Relaxed point defects in TeS2CdHg2 (Cc)

Each is one defect in a periodic cell, named by the atoms that it adds and removes. Nearby atoms may have rearranged, and its site needn't be the most stable one. Unless it was free, the lattice is the bulk crystal's, which may come from another functional.

One S vacancy (Cd8Hg16S15Te8, charge +2), relaxed in r2SCAN+rVV10:
47
Lattice="-6.2079 -6.4617 7.0161 6.2079 -6.4617 -7.0161 8.7007 -6.4617 7.0242" pbc="T T T"
Te 4.984 -7.645 -3.351
S 8.71 -9.601 -3.337
Hg 3.764 -5.15 -2.771
Hg 3.525 -9.935 -2.674
Cd 7.672 -7.454 -2.492
Te 0.112 -11.812 -0.092
S 3.64 -9.795 -0.07
Te 7.434 -11.712 0.025
S 7.461 -7.463 0.038
Te 3.61 -5.364 -0.004
S 11.178 -9.752 0.131
Hg 6.003 -9.412 0.707
Hg 2.416 -7.783 0.825
Cd 10.077 -11.906 0.894
Cd 6.28 -5.407 0.928
Hg 13.309 -13.604 1.036
Cd 2.692 -11.851 1.056
Hg 3.07 -3.012 1.285
S 6.109 -9.581 3.365
S 9.869 -16.063 3.519
Te 6.215 -14.093 3.5
S 10.002 -11.941 3.467
S -1.209 -9.584 3.455
S 6.121 -5.358 3.481
S 2.479 -11.838 3.555
Hg 8.516 -9.986 3.646
Te 2.534 -7.611 3.563
S -1.25 -5.453 3.63
Hg 4.979 -11.72 4.126
Hg 1.257 -5.281 4.253
Hg 1.147 -9.848 4.447
Cd 8.822 -13.951 4.475
Cd 5.201 -7.485 4.453
Hg 4.94 -16.301 4.626
Cd -2.307 -7.601 4.553
Te 4.98 -11.726 6.949
S 8.708 -13.986 7.009
S 1.216 -9.807 7.017
S 4.903 -7.569 6.977
S -2.428 -7.447 7.069
Hg 0.102 -7.662 7.717
Hg 3.715 -14.074 7.833
Hg 7.432 -16.068 7.865
Hg 3.576 -9.552 7.986
Cd 7.296 -12.381 8.242
Te 3.729 -14.066 10.646
Hg 2.339 -11.686 11.13

One S vacancy (Cd8Hg16S15Te8, charge -2), relaxed in r2SCAN+rVV10:
47
Lattice="-6.2079 -6.4617 7.0161 6.2079 -6.4617 -7.0161 8.7007 -6.4617 7.0242" pbc="T T T"
S 8.689 -9.537 -3.505
Te 4.954 -7.429 -3.527
Hg 3.674 -9.745 -2.709
Hg 3.553 -5.121 -2.722
Cd 7.566 -7.508 -2.473
S 3.743 -9.734 -0.075
S 0.063 -7.539 -0.062
Te 7.589 -11.801 -0.025
S 11.142 -9.776 0.03
S 7.334 -7.452 0.069
Te 3.572 -5.021 0.094
Hg 2.58 -7.582 0.672
Hg -0.578 -1.678 0.703
Hg 1.929 -2.73 0.794
Cd 10.336 -12.033 0.93
Cd 2.592 -11.789 0.908
Hg 6.142 -9.59 0.964
Cd 6.28 -5.312 1.009
S -1.266 -5.336 3.282
S 9.888 -11.817 3.418
Te 6.211 -14.039 3.533
S 2.431 -11.869 3.486
S 6.256 -9.644 3.514
S -1.276 -9.524 3.512
Te 2.536 -7.533 3.511
S 6.24 -5.404 3.551
Te 9.752 -7.951 3.808
Hg 1.156 -5.149 4.186
Hg 4.892 -11.623 4.259
Cd -2.43 -7.389 4.347
Hg 4.862 -16.341 4.435
Cd 8.928 -13.951 4.394
Hg 1.145 -9.813 4.369
Cd 5.215 -7.562 4.488
Hg 8.311 -10.431 5.49
S -2.456 -7.39 6.926
Te 8.629 -18.248 7.042
S 1.248 -9.749 7.001
S 5.308 -7.646 7.048
Te 4.797 -11.999 7.083
Cd 7.56 -11.871 7.703
Hg -0.048 -7.644 7.74
Hg 3.732 -9.492 7.794
Hg 7.376 -15.945 7.922
Hg 3.505 -14.347 8.07
S 3.719 -9.639 10.449
Hg 2.639 -11.806 11.246

One S vacancy (Cd8Hg16S15Te8, charge -1, atomic moments summing to 0.6 μB), relaxed in r2SCAN+rVV10:
47
Lattice="-6.2079 -6.4617 7.0161 6.2079 -6.4617 -7.0161 8.7007 -6.4617 7.0242" pbc="T T T"
Te 4.968 -7.516 -3.58
S 8.653 -9.576 -3.502
Hg 3.569 -5.162 -2.839
Hg 3.68 -9.817 -2.658
Cd 7.58 -7.493 -2.499
Te 7.492 -11.843 0.007
S 11.127 -9.795 0.007
S 3.781 -9.744 -0.046
S 7.36 -7.463 0.04
Te 3.582 -5.138 0.003
Hg 2.503 -7.662 0.687
Hg -0.576 -1.782 0.701
Cd 2.607 -11.794 0.904
Hg 2.118 -2.828 0.895
Cd 10.192 -11.966 0.987
Hg 6.2 -9.571 1.028
Cd 6.263 -5.351 0.993
S -1.263 -5.356 3.278
S 9.937 -16.071 3.467
Te 6.188 -14.022 3.538
S 2.45 -11.868 3.481
S 9.817 -11.751 3.524
S -1.264 -9.559 3.476
Te 2.545 -7.549 3.516
S 6.226 -5.424 3.536
S 6.288 -9.612 3.592
Hg 1.134 -5.205 4.227
Hg 4.892 -11.599 4.267
Cd -2.424 -7.433 4.306
Hg 4.895 -16.351 4.406
Cd 8.905 -13.947 4.42
Hg 1.147 -9.821 4.37
Cd 5.19 -7.539 4.567
Hg 8.453 -10.098 5.439
S -2.513 -7.434 6.907
Te 8.647 -18.333 7.029
S 8.712 -13.96 6.979
S 1.237 -9.781 7.003
Te 4.868 -11.877 7.095
S 5.237 -7.555 7.118
Cd 7.628 -11.746 7.68
Hg 3.69 -9.416 7.827
Hg -0.109 -7.742 7.761
Hg 7.371 -16 7.879
Hg 3.583 -14.274 7.932
Te 3.556 -14.336 10.723
Hg 2.601 -11.753 11.232

One Te vacancy (Cd8Hg16S16Te7, charge +2), relaxed in r2SCAN+rVV10:
47
Lattice="-6.2079 -6.4617 7.0161 6.2079 -6.4617 -7.0161 8.7007 -6.4617 7.0242" pbc="T T T"
S 8.694 -9.609 -3.492
Te 4.999 -7.465 -3.501
Hg 3.623 -5.105 -2.8
Hg 3.732 -9.826 -2.667
Cd 7.652 -7.537 -2.519
S 3.704 -9.793 -0.065
S 0.052 -3.357 -0.056
Te 7.461 -11.826 0.007
S 11.147 -9.832 0.004
S 0.038 -7.568 0.002
S 7.447 -7.507 0.017
Te 3.706 -5.361 -0.022
Hg 6.148 -9.532 0.841
Hg 2.502 -7.735 0.795
Cd 10.069 -11.887 1.047
Cd 6.312 -5.443 0.978
Hg 2.44 -3.102 0.968
Cd 3.135 -11.881 1.13
S 9.983 -16.016 3.51
Te 6.202 -14.005 3.52
S 2.421 -11.868 3.504
S -1.212 -9.587 3.459
S 6.138 -9.617 3.459
Te 2.519 -7.538 3.544
S -1.247 -5.408 3.474
S 9.892 -11.866 3.563
S 6.205 -5.407 3.553
Hg 1.183 -5.192 4.244
Hg 4.881 -11.659 4.314
Hg 4.901 -16.272 4.38
Hg 8.484 -9.893 4.357
Hg 1.219 -9.798 4.439
Cd 8.828 -13.98 4.482
Cd -2.264 -7.493 4.482
Cd 5.163 -7.534 4.486
S 1.214 -9.83 7.019
S -2.505 -7.546 7.013
S 4.946 -7.49 7.028
Te 4.983 -11.843 7.083
Hg -0.012 -7.745 7.75
Hg 3.657 -14.204 7.853
Hg 3.613 -9.541 7.868
Hg 7.147 -8.226 7.94
Hg 7.084 -15.583 8.028
Cd 7.677 -11.9 7.956
Te 3.729 -14.054 10.673
Hg 2.472 -11.623 10.788

One Te vacancy (Cd8Hg16S16Te7, charge -2), loosely relaxed in r2SCAN+rVV10:
47
Lattice="-6.2079 -6.4617 7.0161 6.2079 -6.4617 -7.0161 8.7007 -6.4617 7.0242" pbc="T T T"
Te 5.004 -7.599 -3.843
S 8.659 -9.589 -3.553
Hg 3.799 -5.285 -2.859
Hg 3.545 -9.767 -2.823
Cd 7.509 -7.519 -2.565
S 3.658 -9.784 -0.089
Te 7.367 -11.829 0.023
S 11.141 -9.817 0.037
S 7.426 -7.517 -0.004
Te 3.853 -5.363 -0.026
Hg 2.394 -7.671 0.704
Hg 2.307 -3.188 0.833
Cd 10.066 -11.921 0.923
Hg 6.066 -9.491 0.919
Cd 2.946 -11.899 1.041
S -1.279 -9.625 3.274
S 9.957 -11.897 3.49
S 2.4 -11.842 3.487
S 6.248 -9.574 3.514
Te 2.508 -7.6 3.524
S -1.293 -5.414 3.519
Te 6.166 -14.055 3.555
S 9.751 -16.262 3.685
S 6.261 -5.411 3.656
Hg 1.188 -5.215 4.235
Hg 4.93 -11.609 4.266
Cd -2.434 -7.586 4.301
Hg 0.976 -9.782 4.449
Hg 8.827 -9.804 4.429
Hg 4.819 -16.379 4.49
Cd 8.891 -13.996 4.477
Cd 5.153 -7.52 4.588
S -2.565 -7.567 6.933
S 8.687 -13.871 7
S 1.261 -9.812 7.027
S 8.635 -9.797 7.008
Te 4.897 -11.825 7.053
S 5 -7.551 7.124
Hg 7.932 -7.173 7.235
Hg 7.8 -16.381 7.465
Hg -0.096 -7.8 7.772
Hg 3.711 -14.265 7.892
Cd 7.578 -11.846 7.99
Cd 0.252 -11.884 8.136
Hg 3.711 -9.497 8.117
Te 3.545 -13.758 10.646
Hg 2.203 -11.63 12.444

One Te vacancy (Cd8Hg16S16Te7, charge -1, atomic moments summing to 0.6 μB), relaxed in r2SCAN+rVV10:
47
Lattice="-6.2079 -6.4617 7.0161 6.2079 -6.4617 -7.0161 8.7007 -6.4617 7.0242" pbc="T T T"
Te 5.002 -7.559 -3.751
S 8.669 -9.584 -3.561
Hg 3.548 -9.823 -2.86
Hg 3.768 -5.227 -2.801
Cd 7.57 -7.51 -2.559
S 3.699 -9.78 -0.134
Te 7.391 -11.827 0.013
S 11.119 -9.805 0.037
S 7.434 -7.504 -0.002
Te 3.826 -5.361 0.005
Hg 2.41 -7.708 0.692
Hg 2.3 -3.15 0.819
Hg 6.096 -9.502 0.921
Cd 3.025 -11.889 1.018
Cd 10.061 -11.914 0.964
S -1.269 -9.636 3.256
Te 6.184 -14.048 3.545
S 9.949 -11.889 3.523
S 2.42 -11.84 3.453
S 6.248 -9.573 3.509
Te 2.496 -7.602 3.502
S -1.262 -5.421 3.469
S 9.753 -16.295 3.711
S 6.274 -5.415 3.67
Hg 4.929 -11.613 4.241
Hg 1.204 -5.206 4.223
Cd -2.405 -7.576 4.287
Hg 4.837 -16.375 4.432
Hg 1.013 -9.798 4.427
Hg 8.815 -9.774 4.397
Cd 8.904 -14.018 4.456
Cd 5.129 -7.519 4.547
S -2.531 -7.566 6.911
S 8.679 -13.984 6.994
Te 4.952 -11.817 7.041
S 1.275 -9.82 7.017
S 8.621 -9.709 6.996
S 4.969 -7.548 7.103
Hg 7.684 -7.186 7.43
Hg 7.587 -16.371 7.484
Hg -0.07 -7.797 7.765
Hg 3.698 -14.199 7.885
Cd 7.644 -11.855 7.937
Cd 0.249 -11.872 8.145
Hg 3.702 -9.552 8.137
Te 3.563 -13.728 10.679
Hg 2.198 -11.725 12.528

One Hg vacancy (Cd8Hg15S16Te8, charge -2), relaxed in r2SCAN+rVV10:
47
Lattice="-6.2079 -6.4617 7.0161 6.2079 -6.4617 -7.0161 8.7007 -6.4617 7.0242" pbc="T T T"
S 8.658 -9.615 -3.534
Te 4.921 -7.57 -3.511
Cd 7.587 -7.52 -2.566
Hg 3.776 -5.134 -2.525
Hg 3.736 -9.872 -2.387
Te 7.494 -11.789 -0.021
S 11.169 -9.803 -0.001
S 7.411 -7.51 -0.003
S 0.028 -3.343 -0.004
S 3.557 -9.586 0.107
S 0.121 -7.48 0.122
Te 3.502 -5.722 0.141
Hg 5.971 -9.543 0.775
Hg 2.612 -3.204 0.807
Cd 2.667 -11.79 0.946
Cd 6.18 -5.422 0.904
Cd 10.131 -11.889 1.03
Te 2.531 -7.646 3.058
S 9.977 -16.027 3.538
S 2.449 -11.863 3.509
S -1.237 -9.602 3.506
S 6.21 -9.575 3.461
S -1.222 -5.387 3.535
S 6.184 -5.428 3.5
Te 6.263 -14.043 3.561
S 9.975 -11.885 3.565
Hg 4.917 -11.639 4.199
Hg 1.369 -5.427 4.171
Hg 4.843 -16.331 4.378
Hg 8.587 -9.9 4.423
Hg 1.279 -9.649 4.412
Cd -2.296 -7.503 4.447
Cd 4.967 -7.525 4.421
Cd 8.92 -13.968 4.643
Te 4.96 -11.794 7.024
S 1.181 -9.812 7.015
S -2.507 -7.485 7.016
S 4.924 -7.53 6.99
Te 8.661 -18.255 7.065
Hg 7.423 -7.761 7.729
Hg 3.665 -14.192 7.761
Hg -0.029 -7.683 7.77
Hg 7.401 -15.846 7.867
Cd 7.633 -11.903 7.99
Hg 3.599 -9.536 7.968
Te 3.715 -14.029 10.562
Hg 2.436 -11.605 11.276

One Cd vacancy (Cd7Hg16S16Te8, charge -2), relaxed in r2SCAN+rVV10:
47
Lattice="-6.2079 -6.4617 7.0161 6.2079 -6.4617 -7.0161 8.7007 -6.4617 7.0242" pbc="T T T"
S 8.666 -9.567 -3.556
Te 4.967 -7.627 -3.532
Hg 3.771 -5.215 -2.732
Cd 7.622 -7.468 -2.509
Hg 3.653 -9.842 -2.424
Te 7.461 -11.82 0.043
S 11.195 -9.804 -0.02
S 7.428 -7.549 0.046
S 3.583 -10.018 0.093
Te 3.701 -5.36 0.075
Te 0.469 -11.796 0.159
Hg 2.482 -7.853 0.699
Hg 5.951 -9.548 0.775
Hg 2.465 -2.903 0.767
Cd 10.116 -11.883 0.982
Cd 6.385 -5.411 0.991
S 2.359 -11.903 3.377
S 9.935 -16.078 3.533
Te 6.219 -13.987 3.498
S 9.962 -11.868 3.536
S -1.233 -9.593 3.465
S 6.188 -9.621 3.464
Te 2.451 -7.597 3.529
S -1.271 -5.403 3.518
S 6.206 -5.409 3.554
Hg 4.726 -11.632 4.096
Hg 1.21 -5.176 4.252
Hg 4.866 -16.267 4.364
Hg 1.191 -9.966 4.438
Hg 8.585 -9.857 4.422
Cd 8.87 -13.975 4.486
Cd -2.297 -7.545 4.519
Cd 5.112 -7.542 4.46
S 8.68 -13.989 7.034
Te 4.998 -11.814 6.958
S 8.682 -9.764 7.026
S 5 -7.517 7.023
S -2.575 -7.292 7.014
S 1.247 -9.764 7.063
Hg 7.53 -7.503 7.648
Hg -0.207 -7.743 7.677
Hg 7.455 -16.194 7.807
Hg 3.72 -14.177 7.772
Cd 7.638 -11.87 8.003
Hg 3.693 -9.563 7.966
Te 3.728 -14.019 10.552
Hg 2.412 -11.65 11.493

One interstitial S atom (Cd8Hg16S17Te8, charge -2), loosely relaxed in r2SCAN+rVV10:
49
Lattice="-6.2079 -6.4617 7.0161 6.2079 -6.4617 -7.0161 8.7007 -6.4617 7.0242" pbc="T T T"
S 8.689 -9.559 -3.588
Te 5.182 -7.463 -3.529
Hg 11.145 -10.099 -2.81
Hg 3.539 -5.312 -2.771
Cd 7.793 -7.44 -2.518
Hg 4.266 -9.824 -2.337
S 11.037 -9.787 -0.143
Te 7.428 -11.877 -0.021
S 7.509 -7.57 0.002
Te 3.776 -5.387 -0.003
S 0.004 -3.356 -0.003
Te 0.013 -11.771 0.066
S 3.894 -9.777 0.187
Hg 2.485 -7.699 0.727
Hg 2.436 -3.095 0.821
Cd 2.74 -11.907 0.917
Cd 10.073 -11.867 0.946
Hg 6.318 -9.54 1.094
Cd 6.477 -5.497 1.089
S -1.607 -9.644 3.226
Te 6.264 -14.215 3.343
S 2.595 -11.854 3.436
S 9.812 -11.828 3.481
Te 2.233 -7.802 3.49
S -1.127 -5.462 3.533
S 6.208 -9.673 3.628
S 5.835 -5.855 3.635
S 10.589 -15.742 4.038
Hg 0.718 -10.186 3.963
Hg 5.13 -11.934 4.214
Hg 1.436 -5.251 4.179
Hg 8.663 -9.723 4.41
Cd -2.342 -7.524 4.419
Cd 8.871 -13.988 4.487
Cd 4.758 -7.833 4.624
S 0.988 -10.05 6.423
S 8.67 -13.929 7.037
Te 4.94 -11.701 7.011
S -2.462 -7.542 6.964
S 4.931 -7.586 7.161
Hg 0.13 -7.988 7.417
Hg 7.212 -15.897 7.639
Hg 7.443 -7.742 7.721
Hg 3.796 -14.105 7.818
Cd 7.54 -11.865 8.01
Hg 3.818 -9.431 8.427
S 1.759 -10.323 9.383
Te 3.694 -13.882 10.583
Hg 2.599 -11.308 11.448

One interstitial S atom (Cd8Hg16S17Te8, charge -1, atomic moments summing to 0.7 μB), loosely relaxed in r2SCAN+rVV10:
49
Lattice="-6.2079 -6.4617 7.0161 6.2079 -6.4617 -7.0161 8.7007 -6.4617 7.0242" pbc="T T T"
S 8.732 -9.568 -3.556
Te 5.066 -7.545 -3.473
Hg 3.659 -5.221 -2.753
Cd 7.697 -7.494 -2.529
Hg 4.058 -9.906 -2.341
S 11.03 -9.777 -0.08
Te 7.473 -11.827 -0.016
S 7.472 -7.561 0.005
Te 3.623 -5.478 0.02
S 0.007 -3.371 0.028
S 3.865 -9.794 0.192
Hg 2.358 -7.82 0.749
Hg 2.444 -3.114 0.863
Cd 2.639 -11.866 0.951
Cd 10.095 -11.873 0.997
Hg 6.293 -9.538 1.09
Cd 6.249 -5.614 1.075
Te 6.318 -14.187 3.349
S -1.41 -9.624 3.323
S 2.587 -11.919 3.476
S 9.899 -11.876 3.53
S -1.134 -5.472 3.544
S 6.233 -9.695 3.621
Te 2.436 -7.698 3.551
S 6.018 -5.682 3.665
S 10.375 -15.964 3.913
Hg 1.01 -10.037 4.071
Hg 5.115 -11.934 4.237
Hg 1.378 -5.212 4.193
Hg 4.963 -16.421 4.323
Cd -2.318 -7.536 4.436
Cd 8.915 -14.014 4.512
Hg 8.669 -9.833 4.465
Cd 5.002 -7.742 4.639
S 0.577 -9.956 6.561
Te 8.738 -18.198 6.908
S 8.622 -14.012 7.048
Te 5.002 -11.755 7.017
S -2.598 -7.505 6.968
S 5.112 -7.466 7.151
Hg -0.061 -7.742 7.474
Hg 7.211 -16.036 7.747
Hg 3.737 -14.089 7.821
Hg 7.673 -7.648 7.789
Cd 7.598 -11.906 8.019
Hg 3.997 -9.352 8.228
S 1.812 -10.261 8.845
Te 3.713 -13.988 10.588
Hg 2.438 -11.484 11.076

One interstitial Te atom (Cd8Hg16S16Te9, charge -2), relaxed in r2SCAN+rVV10:
49
Lattice="-6.2079 -6.4617 7.0161 6.2079 -6.4617 -7.0161 8.7007 -6.4617 7.0242" pbc="T T T"
Te 5.242 -7.501 -3.567
S 8.617 -9.58 -3.535
Hg 3.515 -5.441 -2.893
Cd 7.829 -7.399 -2.468
Hg 4.382 -9.876 -2.417
Te 7.402 -11.902 -0.126
S 10.789 -9.53 -0.125
Te 3.419 -5.464 -0.114
S 7.433 -7.574 0.034
S 0.027 -3.373 -0.013
S 3.994 -9.869 0.14
Te 0.041 -11.55 0.393
Hg 2.368 -7.974 0.493
Cd 10.023 -11.729 0.853
Cd 6.019 -5.621 0.9
Hg 2.453 -3.056 0.936
Cd 2.844 -11.932 1.039
Hg 6.395 -9.594 1.189
S -1.762 -9.638 3.248
Te 6.122 -14.185 3.271
S 9.754 -11.87 3.378
Te 2.324 -7.929 3.387
S 2.582 -11.777 3.536
S 5.643 -5.786 3.491
S -1.137 -5.562 3.545
S 6.297 -9.705 3.684
Hg 0.594 -10.105 3.899
Hg 1.514 -5.396 4.026
Hg 4.936 -16.515 4.324
S 10.693 -15.309 4.328
Hg 5.131 -11.92 4.391
Hg 8.852 -9.751 4.37
Cd 8.608 -13.891 4.479
Cd -2.503 -7.534 4.451
Cd 4.849 -7.86 4.647
Hg 9.006 -17.266 4.853
S 0.791 -10.175 6.424
S -2.477 -7.557 6.999
S 8.547 -13.932 7.062
Te 4.916 -11.461 7.1
S 5.11 -7.353 7.141
Hg 0.187 -7.996 7.305
Hg 6.905 -15.726 7.644
Hg 7.685 -7.669 7.604
Hg 3.632 -13.705 8.045
Cd 7.497 -11.825 8.036
Hg 3.837 -8.879 8.598
Te 1.892 -10.522 9.371
Te 3.511 -13.708 10.802

One interstitial Te atom (Cd8Hg16S16Te9, charge -1, atomic moments summing to 0.7 μB), loosely relaxed in r2SCAN+rVV10:
49
Lattice="-6.2079 -6.4617 7.0161 6.2079 -6.4617 -7.0161 8.7007 -6.4617 7.0242" pbc="T T T"
S 8.718 -9.54 -3.578
Te 5.04 -7.46 -3.476
Hg 3.659 -5.093 -2.746
Cd 7.653 -7.501 -2.532
Hg 4.048 -9.829 -2.368
Te 7.591 -11.725 -0.08
S 10.962 -9.682 -0.07
S 7.417 -7.567 -0.002
Te 3.452 -5.552 0.023
S 0.04 -3.358 0.056
S 3.886 -9.79 0.184
Hg 2.267 -7.948 0.782
Hg 2.534 -3.057 0.83
Cd 2.502 -11.725 1.026
Cd 10.165 -11.817 1.052
Hg 6.3 -9.579 1.137
Cd 6.009 -5.788 1.11
S -1.34 -9.565 3.349
Te 6.26 -14.099 3.377
S 2.553 -11.876 3.555
S 9.884 -11.837 3.558
Te 2.377 -7.728 3.584
S -1.159 -5.447 3.579
S 6.198 -9.638 3.655
S 5.92 -5.654 3.692
S 10.376 -15.926 3.845
Hg 1.359 -5.201 4.084
Hg 5.087 -11.867 4.32
Hg 4.93 -16.369 4.352
Cd 8.9 -13.994 4.484
Hg 1.15 -10.075 4.511
Hg 8.624 -9.808 4.5
Cd -2.322 -7.536 4.473
Cd 4.931 -7.7 4.676
S -0.13 -9.709 6.547
Te 8.668 -18.081 6.896
S 8.593 -14.039 7.019
S -2.737 -7.345 6.999
Te 5.104 -11.778 7.091
S 5.229 -7.338 7.15
Hg -0.194 -7.367 7.525
Hg 7.809 -7.605 7.793
Hg 7.094 -15.98 7.859
Hg 3.636 -14.009 7.872
Cd 7.703 -11.917 8.059
Hg 4.255 -9.313 8.2
Te 1.711 -10.191 8.569
Te 3.701 -13.977 10.628
Hg 2.405 -11.487 11.055

One interstitial Hg atom (Cd8Hg17S16Te8, charge +2), relaxed in r2SCAN+rVV10:
49
Lattice="-6.2079 -6.4617 7.0161 6.2079 -6.4617 -7.0161 8.7007 -6.4617 7.0242" pbc="T T T"
Te 4.978 -7.48 -3.39
Hg 3.614 -5.005 -3.156
S 8.785 -9.7 -2.916
Hg 3.591 -9.795 -2.665
Cd 7.652 -7.442 -2.543
Te 3.868 -5.414 -0.182
S 3.746 -9.778 -0.077
Hg 1.879 -2.25 -0.103
Te 0.068 -11.805 -0.014
S 7.581 -7.551 0.006
S 0.086 -7.497 0.009
Te 7.326 -11.925 0.261
S 11.28 -9.841 0.285
Hg 6.122 -9.447 0.742
Hg 2.526 -7.742 0.771
Cd 10.015 -11.918 0.987
Cd 2.72 -11.825 0.952
Cd 6.477 -5.515 0.99
Hg 3.15 -4.079 1.97
S 6.113 -9.548 3.382
S 9.926 -16.052 3.474
S 2.54 -11.887 3.475
S -1.129 -9.51 3.541
Te 2.544 -7.564 3.546
S 6.241 -5.43 3.523
S -1.181 -5.268 3.485
S 9.889 -11.897 3.553
Te 6.161 -14.099 3.656
Hg 8.474 -9.869 4.103
Hg 4.973 -11.62 4.229
Hg 1.28 -9.888 4.393
Cd -2.187 -7.377 4.396
Cd 8.842 -14.017 4.501
Cd 5.185 -7.504 4.533
Hg 1.121 -5.403 4.555
Hg 5.204 -16.428 4.821
S 8.447 -9.723 6.842
Te 5.105 -11.828 7.008
S 1.356 -9.94 6.976
S -2.318 -7.451 6.982
S 4.928 -7.504 7.044
Hg 3.824 -14.149 7.783
Hg 3.756 -9.595 7.907
Hg 7.322 -7.567 7.887
Hg 7.569 -15.967 7.979
Cd 7.739 -11.9 8.005
Hg 0.193 -8.021 7.982
Te 3.821 -14.06 10.58
Hg 2.512 -11.687 11.22

One interstitial Cd atom (Cd9Hg16S16Te8, charge +2), loosely relaxed in r2SCAN+rVV10:
49
Lattice="-6.2079 -6.4617 7.0161 6.2079 -6.4617 -7.0161 8.7007 -6.4617 7.0242" pbc="T T T"
S 8.729 -9.542 -3.603
Te 5.002 -7.567 -3.456
Hg 3.691 -5.159 -3.138
Hg 3.58 -9.809 -2.601
Cd 7.656 -7.464 -2.529
Te 3.803 -5.368 -0.123
Te 7.448 -11.827 0.036
S 3.7 -9.79 -0.023
S 7.438 -7.57 -0.01
S 0.006 -7.48 0.004
S 11.179 -9.795 0.181
Hg 2.317 -3.01 0.587
Hg 2.437 -7.758 0.769
Hg 6.085 -9.56 0.868
Cd 10.074 -11.93 0.992
Cd 2.594 -11.841 0.951
Cd 3.804 -5.184 2.721
S 9.93 -15.988 3.441
Te 6.276 -13.977 3.373
S 2.533 -11.877 3.493
S 9.917 -11.856 3.536
S 6.182 -9.594 3.457
S -1.21 -9.525 3.513
S -1.305 -5.354 3.516
Te 2.413 -7.586 3.609
S 6.225 -5.383 3.568
Hg 4.988 -11.665 4.276
Hg 1.065 -5.021 4.326
Hg 8.54 -9.868 4.383
Cd 8.864 -13.959 4.504
Hg 1.074 -10.096 4.455
Cd 5.173 -7.566 4.527
Cd -2.33 -7.456 4.471
Hg 5.163 -16.015 4.75
Te 4.976 -11.86 7.034
S 1.28 -9.804 6.987
S 8.624 -9.829 6.983
S -2.513 -7.466 7.006
S 4.98 -7.509 7.039
Te 8.642 -18.293 7.069
Hg -0.069 -7.779 7.579
Hg 3.637 -14.167 7.82
Hg 3.71 -9.547 7.843
Hg 7.409 -7.78 7.814
Hg 7.454 -15.943 7.919
Cd 0.324 -11.905 7.996
Cd 7.599 -11.895 8.02
Te 3.72 -14.06 10.586
Hg 2.724 -11.612 11.36

S in place of one Hg atom (Cd8Hg15S17Te8, charge +2), relaxed in r2SCAN+rVV10:
48
Lattice="-6.2079 -6.4617 7.0161 6.2079 -6.4617 -7.0161 8.7007 -6.4617 7.0242" pbc="T T T"
S 8.802 -9.573 -3.544
Te 4.999 -7.603 -3.457
Hg 3.486 -9.898 -3.245
Cd 7.68 -7.529 -2.565
Hg 3.62 -5.325 -2.621
Te 7.445 -11.933 -0.07
S 11.121 -9.816 0.035
S 7.507 -7.457 -0.035
Te 3.568 -5.539 0.228
S 3.919 -9.531 0.319
S 2.723 -8.022 0.826
Hg 2.221 -2.887 0.943
Cd 2.563 -11.905 0.996
Cd 10.09 -11.915 1
Cd 6.349 -5.438 0.957
Hg 6.696 -9.531 1.081
S 9.782 -16.002 3.413
Te 2.479 -7.538 3.389
S 2.494 -11.85 3.513
S 9.912 -11.9 3.543
S -1.271 -5.445 3.543
S 6.21 -5.413 3.485
Te 6.234 -14.032 3.56
S -1.362 -9.684 3.576
S 6.265 -9.621 3.55
Hg 4.95 -11.678 4.244
Hg 1.158 -5.002 4.196
Hg 1.07 -9.888 4.253
Cd 5.194 -7.511 4.446
Hg 5.02 -16.336 4.505
Hg 8.708 -9.859 4.484
Cd -2.37 -7.549 4.492
Cd 8.853 -13.944 4.622
S 1.111 -9.818 6.874
Te 8.685 -18.175 7.01
Te 4.971 -11.712 7.023
S -2.507 -7.499 7.036
S 4.924 -7.52 6.974
S 8.606 -13.96 7.114
S 8.626 -9.755 7.056
Hg 3.8 -14.105 7.702
Hg 3.484 -9.493 7.784
Hg -0.069 -7.81 7.846
Hg 7.382 -7.6 7.765
Hg 7.298 -15.926 7.983
Cd 7.602 -11.881 8
Te 3.731 -14.044 10.501
Hg 2.472 -11.696 11.232

S in place of one Hg atom (Cd8Hg15S17Te8, charge +1, atomic moments summing to 0.7 μB), relaxed in r2SCAN+rVV10:
48
Lattice="-6.2079 -6.4617 7.0161 6.2079 -6.4617 -7.0161 8.7007 -6.4617 7.0242" pbc="T T T"
S 8.762 -9.554 -3.556
Te 4.946 -7.536 -3.43
Hg 3.517 -9.881 -3.237
Hg 3.616 -5.179 -2.579
Cd 7.611 -7.571 -2.51
Te 7.492 -11.927 -0.114
S 11.138 -9.78 0.015
S 7.467 -7.429 0.017
S -0.022 -7.404 0.064
S -0.053 -3.228 0.06
Te 3.569 -5.484 0.178
S 3.974 -9.842 0.474
Hg 2.383 -3.034 0.834
S 2.661 -8.396 0.916
Cd 10.117 -11.881 0.986
Cd 6.266 -5.373 0.95
Cd 2.547 -11.972 1.057
Hg 6.668 -9.553 1.056
S 9.795 -16 3.426
Te 2.503 -7.637 3.355
S 9.915 -11.861 3.516
S -1.332 -9.632 3.486
S -1.265 -5.439 3.498
S 6.202 -5.393 3.497
Te 6.24 -14.028 3.553
S 2.454 -11.905 3.581
S 6.279 -9.631 3.561
Hg 1.183 -5.052 4.128
Hg 4.929 -11.674 4.245
Hg 1.052 -9.913 4.307
Cd 5.199 -7.512 4.427
Hg 4.942 -16.321 4.464
Hg 8.692 -9.86 4.532
Cd -2.353 -7.538 4.466
Cd 8.871 -13.912 4.597
S 1.132 -9.784 6.915
Te 8.679 -18.146 7.036
Te 4.942 -11.713 7.036
S -2.506 -7.488 7.003
S 4.937 -7.498 6.964
Hg 3.752 -14.114 7.727
Hg 3.507 -9.46 7.795
Hg -0.089 -7.759 7.826
Hg 7.394 -7.575 7.793
Hg 7.339 -15.811 7.871
Cd 7.591 -11.823 7.94
Te 3.724 -14.035 10.521
Hg 2.461 -11.685 11.264
